Relaxed structures from a DFT study of these cases:
- As in place of one Ni atom in the top plane of the ferromagnetic Ni(111) surface
- As in place of one Ni atom 2.0 Å below the ferromagnetic Ni(111) surface
- As in place of one Ni atom 4.0 Å below the ferromagnetic Ni(111) surface

They can include metastable forms, forms that only their symmetry keeps from distorting, and reference structures, such as a clean host or a free molecule. Many lattices were held, and may come from another functional. Learned potentials proposed many of the starting structures, and made any amorphous part.

A slab (1 As and 53 Ni atoms, net moment 29.2 μB), relaxed in rev-vdW-DF2 with the first 18 atoms held:
54
Lattice="7.4071 0 0 -3.7035 6.4147 0 0 0 23.6" pbc="T T F"
Ni 0 1.425 5.5
Ni 2.469 1.425 5.5
Ni 4.938 1.425 5.5
Ni -1.234 3.564 5.5
Ni 1.234 3.564 5.5
Ni 3.703 3.564 5.5
Ni -2.469 5.702 5.5
Ni 0 5.702 5.5
Ni 2.469 5.702 5.5
Ni 1.234 0.713 7.516
Ni 3.704 0.713 7.516
Ni 6.172 0.713 7.516
Ni 0 2.851 7.516
Ni 2.469 2.851 7.516
Ni 4.938 2.851 7.516
Ni -1.234 4.989 7.516
Ni 1.234 4.989 7.516
Ni 3.704 4.989 7.516
Ni 0 0.001 9.532
Ni 2.469 0 9.531
Ni 4.938 0.001 9.532
Ni -1.235 2.139 9.534
Ni 1.233 2.138 9.532
Ni 3.704 2.138 9.532
Ni -2.468 4.276 9.532
Ni -0.001 4.276 9.532
Ni 2.469 4.277 9.528
Ni 2.469 1.428 11.547
Ni 1.236 3.566 11.546
Ni 3.701 3.566 11.545
Ni -2.471 5.702 11.548
Ni 0.001 5.702 11.547
Ni 2.468 5.7 11.546
Ni -0.001 1.426 11.55
Ni 4.937 1.426 11.55
Ni -1.235 3.564 11.55
Ni 1.238 0.711 13.561
Ni 3.698 0.711 13.561
Ni 6.171 0.714 13.563
Ni -0.002 2.852 13.563
Ni 2.468 2.853 13.565
Ni 4.937 2.852 13.563
Ni -1.235 4.995 13.561
Ni 1.235 4.989 13.565
Ni 3.701 4.989 13.565
Ni 2.468 0.001 15.559
Ni 1.25 2.135 15.57
Ni 3.685 2.135 15.57
Ni -2.475 4.295 15.57
Ni 0.003 4.295 15.57
Ni 2.468 4.277 15.553
Ni -3.692 6.403 15.57
Ni 1.22 6.403 15.57
As 6.171 2.139 15.679

A slab (1 As and 53 Ni atoms, net moment 29.6 μB), relaxed in rev-vdW-DF2 with the first 18 atoms held:
54
Lattice="7.4071 0 0 -3.7035 6.4147 0 0 0 23.6" pbc="T T F"
Ni 0 1.425 5.5
Ni 2.469 1.425 5.5
Ni 4.938 1.425 5.5
Ni -1.234 3.564 5.5
Ni 1.234 3.564 5.5
Ni 3.703 3.564 5.5
Ni -2.469 5.702 5.5
Ni 0 5.702 5.5
Ni 2.469 5.702 5.5
Ni 1.234 0.713 7.516
Ni 3.704 0.713 7.516
Ni 6.172 0.713 7.516
Ni 0 2.851 7.516
Ni 2.469 2.851 7.516
Ni 4.938 2.851 7.516
Ni -1.234 4.989 7.516
Ni 1.234 4.989 7.516
Ni 3.704 4.989 7.516
Ni 0 0 9.531
Ni 2.469 0.001 9.533
Ni 4.937 0 9.531
Ni -1.235 2.139 9.531
Ni 1.236 2.14 9.528
Ni 3.701 2.14 9.528
Ni 0.001 4.276 9.533
Ni 2.468 4.274 9.528
Ni 4.937 4.276 9.533
Ni 0.008 1.432 11.538
Ni 4.927 1.432 11.538
Ni 2.467 5.692 11.538
Ni 2.468 1.43 11.551
Ni -1.236 3.572 11.552
Ni 1.236 3.563 11.551
Ni 3.699 3.563 11.551
Ni -2.464 5.699 11.552
Ni -0.008 5.699 11.552
Ni 1.245 0.714 13.576
Ni 3.689 0.714 13.576
As 6.17 0.714 13.595
Ni 0.004 2.863 13.577
Ni 2.467 2.852 13.577
Ni 4.93 2.863 13.576
Ni -1.237 4.991 13.581
Ni 1.226 4.98 13.577
Ni 3.707 4.98 13.576
Ni -1.238 2.148 15.607
Ni 1.236 2.142 15.582
Ni 3.697 2.142 15.582
Ni -2.467 4.281 15.577
Ni -0.007 4.281 15.578
Ni 2.466 4.274 15.582
Ni -3.7 6.413 15.607
Ni -1.237 6.411 15.577
Ni 1.225 6.413 15.607

A slab (1 As and 53 Ni atoms, net moment 29.7 μB), relaxed in rev-vdW-DF2 with the first 18 atoms held:
54
Lattice="7.4071 0 0 -3.7035 6.4147 0 0 0 23.6" pbc="T T F"
Ni 0 1.425 5.5
Ni 2.469 1.425 5.5
Ni 4.938 1.425 5.5
Ni -1.234 3.564 5.5
Ni 1.234 3.564 5.5
Ni 3.703 3.564 5.5
Ni -2.469 5.702 5.5
Ni 0 5.702 5.5
Ni 2.469 5.702 5.5
Ni 1.234 0.713 7.516
Ni 3.704 0.713 7.516
Ni 6.172 0.713 7.516
Ni 0 2.851 7.516
Ni 2.469 2.851 7.516
Ni 4.938 2.851 7.516
Ni -1.234 4.989 7.516
Ni 1.234 4.989 7.516
Ni 3.704 4.989 7.516
Ni -1.225 2.145 9.526
Ni 1.234 2.141 9.539
Ni 3.693 2.145 9.526
Ni -2.469 4.286 9.537
Ni 0.002 4.276 9.538
Ni 2.466 4.275 9.539
Ni -3.696 6.411 9.537
Ni -1.243 6.411 9.537
Ni 1.234 6.403 9.526
Ni 0.015 1.426 11.572
Ni 2.453 1.426 11.572
As 4.937 1.425 11.573
Ni -1.227 3.578 11.572
Ni 1.234 3.564 11.564
Ni 3.695 3.578 11.572
Ni -2.47 5.702 11.578
Ni -0.009 5.688 11.572
Ni 2.476 5.689 11.573
Ni 1.234 0.71 13.605
Ni 3.692 0.707 13.617
Ni 6.183 0.707 13.619
Ni 0.006 2.856 13.605
Ni 2.462 2.855 13.604
Ni 4.937 2.864 13.618
Ni -1.239 4.992 13.605
Ni 1.233 4.983 13.605
Ni 3.706 4.992 13.605
Ni 4.937 0 15.606
Ni -1.235 2.14 15.606
Ni 1.234 2.137 15.601
Ni 3.702 2.139 15.606
Ni -2.47 4.283 15.614
Ni -0.003 4.279 15.602
Ni 2.47 4.278 15.601
Ni -3.7 6.413 15.615
Ni -1.24 6.413 15.614
